Relaxed crystal structures

SrSiO3 (C2/c), relaxed in PBE0:
{"group": "C2/c", "cell": {"a": 12.367, "b": 7.165, "c": 10.893, "beta": 111.64}, "sites": [["Sr", "4c", 0.25, 0.25, 0], ["Sr", "8f", 0.0873, 0.2393, 0.4992], ["Si", "4e", 0, 0.8307, 0.25], ["Si", "8f", 0.1236, 0.4581, 0.2463], ["O", "4e", 0, 0.369, 0.25], ["O", "8f", 0.0471, 0.0664, 0.889], ["O", "8f", 0.1063, 0.311, 0.7481], ["O", "8f", 0.1271, 0.4078, 0.1056], ["O", "8f", 0.2217, 0.4063, 0.3846]]}

SrCa3Si2 (P21/m), relaxed in r2SCAN:
{"group": "P2_1/m", "cell": {"a": 7.876, "b": 4.869, "c": 9.053, "beta": 89.65}, "sites": [["Sr", "2e", 0.0203, 0.25, 0.1827], ["Ca", "2e", 0.5216, 0.25, 0.326], ["Ca", "2e", 0.1561, 0.25, 0.5737], ["Ca", "2e", 0.6451, 0.25, 0.9248], ["Si", "2e", 0.2654, 0.25, 0.8917], ["Si", "2e", 0.7562, 0.25, 0.6018]]}
